Relaxed structures from a DFT study of the reaction Ga(CH3)3(g) + H* → Ga(CH3)2* + CH4(g) (exchange with a surface group; the molecule's C atom bonds to the surface group's H atom, and the rest of the molecule stays on the surface) at a surface N adatom on H-covered GaN(0001)-2×2 with N adatoms

They can include metastable forms and reference structures, such as a clean host or a free molecule. Learned potentials proposed many of the starting structures, and made any amorphous part.

A slab (B3C3F9Ga49H24N51), relaxed in r2SCAN+rVV10 with the first 45 atoms held:
139
Lattice="11.0051 0 0 -5.5026 9.5307 0 0 0 27.5" pbc="T T F"
F 3.091 1.156 6
F 8.459 2.099 6
F -0.544 3.099 6
F -2.412 4.332 6
F 2.956 5.276 6
F 4.958 6.276 6
F 3.091 7.509 6
F -2.546 8.453 6
F -0.544 9.453 6
B 3.668 0 6.457
B -1.834 3.177 6.457
B 3.668 6.354 6.457
H 9.171 0 6.987
H 0.917 1.588 6.987
H 6.42 1.588 6.987
H 3.668 3.177 6.987
H 0.917 4.765 6.987
H 6.42 4.765 6.987
H -1.834 6.354 6.987
H -4.585 7.942 6.987
H 0.917 7.942 6.987
N 3.668 0 7.997
N 9.171 0 7.997
N 0.917 1.588 7.997
N 6.42 1.588 7.997
N -1.834 3.177 7.997
N 3.668 3.177 7.997
N 0.917 4.765 7.997
N 6.42 4.765 7.997
N -1.834 6.354 7.997
N 3.668 6.354 7.997
N -4.585 7.942 7.997
N 0.917 7.942 7.997
Ga 1.834 0 8.635
Ga 7.337 0 8.635
Ga -0.917 1.588 8.635
Ga 4.586 1.588 8.635
Ga 1.834 3.177 8.635
Ga 7.337 3.177 8.635
Ga -0.917 4.765 8.635
Ga 4.585 4.765 8.635
Ga -3.668 6.354 8.635
Ga 1.834 6.354 8.635
Ga -0.917 7.942 8.635
Ga 4.585 7.942 8.635
N 7.347 0.009 10.563
N -0.915 1.587 10.584
N 4.585 1.6 10.573
N 1.845 3.185 10.574
N 7.333 3.18 10.58
N -0.909 4.768 10.572
N 4.575 4.754 10.582
N 1.836 6.338 10.585
N 7.333 6.357 10.575
N -0.928 7.931 10.571
N 4.588 7.942 10.572
N -3.68 9.529 10.58
Ga 3.669 0.009 11.206
Ga 0.924 1.601 11.217
Ga 6.41 1.593 11.223
Ga -1.83 3.189 11.223
Ga 0.907 4.755 11.25
Ga 6.403 4.764 11.217
Ga -1.832 6.335 11.23
Ga 3.683 6.356 11.233
Ga 0.916 7.941 11.174
Ga 6.406 7.946 11.24
Ga 3.685 9.521 11.231
Ga 3.673 3.17 11.267
N 3.671 0.009 13.149
N 0.934 1.622 13.14
N 6.385 4.769 13.14
N 0.914 7.951 13.078
N 6.413 1.59 13.159
N -1.828 3.203 13.182
N 3.682 3.153 13.229
N 0.896 4.75 13.208
N -1.835 6.318 13.177
N 3.693 6.366 13.199
N 6.396 7.949 13.191
N 3.699 9.513 13.178
Ga 1.823 6.378 13.732
Ga -0.908 7.934 13.73
Ga 1.839 9.517 13.736
Ga 1.827 0.027 13.77
Ga -0.893 1.6 13.774
Ga 7.321 3.199 13.77
Ga 7.316 6.338 13.779
Ga 4.606 1.551 13.896
Ga 1.846 3.178 13.878
Ga -0.922 4.764 13.928
Ga 4.579 4.758 13.873
Ga 4.587 7.945 13.928
N 1.797 6.421 15.609
N -0.891 7.909 15.626
N 1.852 9.491 15.631
N 1.81 0.063 15.675
N -0.865 1.614 15.675
N 7.297 3.231 15.675
N 7.29 6.321 15.68
N 1.869 3.193 15.832
N 4.554 4.744 15.829
N 4.652 1.474 15.923
N -0.929 4.77 16.107
N 4.588 7.956 16.107
Ga 0.898 7.973 16.327
Ga 9.105 0.153 16.432
Ga 6.6 1.567 16.382
Ga 9.074 3.042 16.443
Ga -1.931 6.488 16.431
Ga -4.419 7.96 16.442
Ga -1.903 9.364 16.382
Ga 0.913 1.606 16.45
Ga 3.71 3.106 16.548
Ga 1.061 4.843 16.461
Ga 6.407 4.777 16.451
Ga 3.531 6.269 16.462
N 8.241 1.578 17.639
N -2.732 7.95 17.639
H 0.867 8.021 17.915
H 0.839 1.509 18.022
H 6.523 4.792 18.023
N 2.311 5.53 17.987
H 1.807 6.403 18.195
C 3.835 2.89 18.524
H 8.223 1.578 18.655
H -2.721 7.966 18.655
H 4.364 1.975 18.811
H 2.835 2.788 18.963
H 4.421 3.706 18.964
Ga 2.667 4.903 19.763
H 0.59 3.415 19.891
H 4.999 5.944 19.916
C 1.152 4.007 20.616
C 4.193 5.766 20.63
H 0.478 4.757 21.039
H 3.88 6.731 21.037
H 1.469 3.352 21.428
H 4.585 5.17 21.455

A slab (B3C3F9Ga49H24N51), relaxed in r2SCAN+rVV10 with the first 45 atoms held:
139
Lattice="11.0051 0 0 -5.5026 9.5307 0 0 0 27.5" pbc="T T F"
F 3.091 1.156 6
F 8.459 2.099 6
F -0.544 3.099 6
F -2.412 4.332 6
F 2.956 5.276 6
F 4.958 6.276 6
F 3.091 7.509 6
F -2.546 8.453 6
F -0.544 9.453 6
B 3.668 0 6.457
B -1.834 3.177 6.457
B 3.668 6.354 6.457
H 9.171 0 6.987
H 0.917 1.588 6.987
H 6.42 1.588 6.987
H 3.668 3.177 6.987
H 0.917 4.765 6.987
H 6.42 4.765 6.987
H -1.834 6.354 6.987
H -4.585 7.942 6.987
H 0.917 7.942 6.987
N 3.668 0 7.997
N 9.171 0 7.997
N 0.917 1.588 7.997
N 6.42 1.588 7.997
N -1.834 3.177 7.997
N 3.668 3.177 7.997
N 0.917 4.765 7.997
N 6.42 4.765 7.997
N -1.834 6.354 7.997
N 3.668 6.354 7.997
N -4.585 7.942 7.997
N 0.917 7.942 7.997
Ga 1.834 0 8.635
Ga 7.337 0 8.635
Ga -0.917 1.588 8.635
Ga 4.586 1.588 8.635
Ga 1.834 3.177 8.635
Ga 7.337 3.177 8.635
Ga -0.917 4.765 8.635
Ga 4.585 4.765 8.635
Ga -3.668 6.354 8.635
Ga 1.834 6.354 8.635
Ga -0.917 7.942 8.635
Ga 4.585 7.942 8.635
N 7.347 0.008 10.565
N 4.586 1.597 10.577
N 10.085 1.586 10.581
N 1.842 3.186 10.578
N 7.336 3.177 10.579
N -0.912 4.769 10.571
N 4.576 4.757 10.587
N 1.833 6.343 10.581
N -3.668 6.36 10.573
N -0.927 7.931 10.573
N 4.589 7.944 10.571
N -3.678 9.524 10.58
Ga 3.668 0.002 11.206
Ga 0.918 1.592 11.205
Ga 6.416 1.592 11.221
Ga -1.827 3.189 11.229
Ga 0.902 4.766 11.246
Ga 6.414 4.766 11.207
Ga -1.83 6.335 11.238
Ga 3.675 6.365 11.229
Ga 0.915 7.942 11.184
Ga 6.404 7.942 11.247
Ga 3.685 9.519 11.235
Ga 3.674 3.169 11.256
N 0.922 1.604 13.122
N 6.407 4.771 13.126
N 0.912 7.953 13.087
N 3.67 0.003 13.156
N 6.416 1.591 13.162
N -1.823 3.202 13.185
N 3.681 3.154 13.238
N 0.889 4.767 13.199
N -1.83 6.318 13.184
N 3.681 6.381 13.191
N 6.394 7.942 13.196
N 3.697 9.509 13.18
Ga 1.821 0.019 13.778
Ga -0.902 1.593 13.782
Ga 1.802 3.176 13.808
Ga 7.33 3.2 13.78
Ga 4.601 4.795 13.805
Ga 7.329 6.341 13.793
Ga 1.817 6.386 13.769
Ga -0.904 7.927 13.757
Ga 1.842 9.513 13.751
Ga 4.616 1.533 13.854
Ga -0.922 4.765 13.959
Ga 4.585 7.945 13.955
N 1.785 6.44 15.647
N -0.897 7.922 15.647
N 1.844 9.509 15.635
N 1.806 0.053 15.677
N -0.862 1.602 15.681
N 7.307 3.228 15.681
N 7.3 6.312 15.691
N 1.831 3.178 15.761
N 4.584 4.772 15.76
N 4.638 1.501 16.023
Ga 3.685 3.151 16.107
N -0.912 4.765 16.095
N 4.583 7.941 16.107
Ga 6.629 1.575 16.429
Ga 0.897 7.992 16.382
Ga -1.928 9.345 16.431
Ga 9.099 0.146 16.454
Ga 0.911 1.589 16.452
Ga 9.093 3.042 16.461
Ga 1.082 4.848 16.518
Ga 6.42 4.77 16.456
Ga 3.512 6.255 16.521
Ga -1.919 6.486 16.471
Ga -4.427 7.946 16.461
N 8.263 1.587 17.651
N -2.761 7.947 17.652
N 2.465 5.267 17.896
H 0.837 8.163 17.924
H 0.906 1.574 18.019
H 6.426 4.76 18.023
H 2.942 4.468 18.321
H 8.255 1.555 18.666
H -2.739 7.937 18.668
H -0.581 6.604 18.787
H 3.158 8.074 18.954
H -0.467 4.86 19.154
C -0.197 5.866 19.5
Ga 1.791 6.013 19.738
C 2.68 7.795 19.903
H 1.985 8.6 20.155
H -0.734 6.025 20.44
H 2.109 3.608 20.67
H 3.463 7.772 20.666
H 3.611 4.53 20.85
C 2.521 4.59 20.92
H 2.28 4.779 21.969

A slab (B3C2F9Ga49H20N51), relaxed in r2SCAN+rVV10 with the first 45 atoms held:
134
Lattice="11.0051 0 0 -5.5026 9.5307 0 0 0 27.5" pbc="T T F"
F 3.091 1.156 6
F 8.459 2.099 6
F -0.544 3.099 6
F -2.412 4.332 6
F 2.956 5.276 6
F 4.958 6.276 6
F 3.091 7.509 6
F -2.546 8.453 6
F -0.544 9.453 6
B 3.668 0 6.457
B -1.834 3.177 6.457
B 3.668 6.354 6.457
H 9.171 0 6.987
H 0.917 1.588 6.987
H 6.42 1.588 6.987
H 3.668 3.177 6.987
H 0.917 4.765 6.987
H 6.42 4.765 6.987
H -1.834 6.354 6.987
H -4.585 7.942 6.987
H 0.917 7.942 6.987
N 3.668 0 7.997
N 9.171 0 7.997
N 0.917 1.588 7.997
N 6.42 1.588 7.997
N -1.834 3.177 7.997
N 3.668 3.177 7.997
N 0.917 4.765 7.997
N 6.42 4.765 7.997
N -1.834 6.354 7.997
N 3.668 6.354 7.997
N -4.585 7.942 7.997
N 0.917 7.942 7.997
Ga 1.834 0 8.635
Ga 7.337 0 8.635
Ga -0.917 1.588 8.635
Ga 4.586 1.588 8.635
Ga 1.834 3.177 8.635
Ga 7.337 3.177 8.635
Ga -0.917 4.765 8.635
Ga 4.585 4.765 8.635
Ga -3.668 6.354 8.635
Ga 1.834 6.354 8.635
Ga -0.917 7.942 8.635
Ga 4.585 7.942 8.635
N 7.341 0.009 10.571
N 4.588 1.594 10.572
N 10.081 1.582 10.58
N 1.839 3.184 10.572
N 7.335 3.168 10.58
N -0.915 4.771 10.572
N 4.579 4.759 10.58
N 1.832 6.345 10.58
N -3.664 6.362 10.572
N -0.924 7.937 10.58
N 4.588 7.948 10.572
N -3.67 9.521 10.58
Ga 3.674 0.011 11.225
Ga 0.916 1.586 11.197
Ga 6.406 1.59 11.242
Ga -1.828 3.188 11.225
Ga 3.676 3.166 11.241
Ga 0.903 4.765 11.24
Ga 6.419 4.764 11.198
Ga -1.826 6.343 11.242
Ga 3.676 6.364 11.223
Ga 0.916 7.942 11.196
Ga 6.406 7.943 11.242
Ga 3.676 9.519 11.242
N 0.917 1.589 13.109
N 6.422 4.767 13.109
N 0.916 7.947 13.106
N 3.681 0.024 13.185
N 6.394 1.588 13.194
N -1.821 3.2 13.183
N 3.68 3.156 13.193
N 0.892 4.763 13.19
N -1.822 6.333 13.193
N 3.684 6.376 13.181
N 6.394 7.941 13.192
N 3.679 9.509 13.194
Ga 1.826 0.016 13.777
Ga -0.899 1.59 13.777
Ga 1.824 3.158 13.78
Ga 7.33 3.194 13.777
Ga 4.606 4.767 13.776
Ga 7.327 6.337 13.782
Ga 1.826 6.373 13.765
Ga -0.898 7.945 13.779
Ga 1.824 9.515 13.784
Ga 4.584 1.589 13.935
Ga -0.918 4.765 13.934
Ga 4.584 7.941 13.934
N 1.813 0.035 15.678
N -0.874 1.589 15.679
N 1.809 3.133 15.682
N 7.319 3.215 15.678
N 4.635 4.767 15.68
N 7.316 6.316 15.683
N 1.81 6.4 15.661
N -0.874 7.947 15.682
N 1.81 9.496 15.686
N 4.583 1.595 16.125
N -0.915 4.768 16.113
N 4.584 7.943 16.115
Ga 0.916 1.583 16.417
Ga 9.091 3.036 16.45
Ga 3.576 3.338 16.445
Ga 1.089 4.771 16.439
Ga 6.424 4.764 16.419
Ga 3.578 6.207 16.442
Ga -1.916 6.499 16.45
Ga 0.919 7.939 16.412
Ga 9.088 0.145 16.45
Ga 6.585 1.593 16.452
Ga -4.42 7.942 16.45
Ga -1.919 9.391 16.452
N 8.257 1.592 17.666
N 2.724 4.805 17.677
N -2.752 7.944 17.666
H 0.92 1.573 17.993
H 6.427 4.754 17.994
H 0.937 7.903 17.994
H 8.26 1.596 18.682
H -2.755 7.943 18.682
Ga 2.552 5.01 19.519
H 0.515 3.493 19.772
H 4.97 5.683 19.989
H 0.098 5.18 20.086
C 0.849 4.405 20.271
H 3.86 7.012 20.328
C 4.009 5.933 20.442
H 0.886 4.23 21.347
H 4.046 5.716 21.51
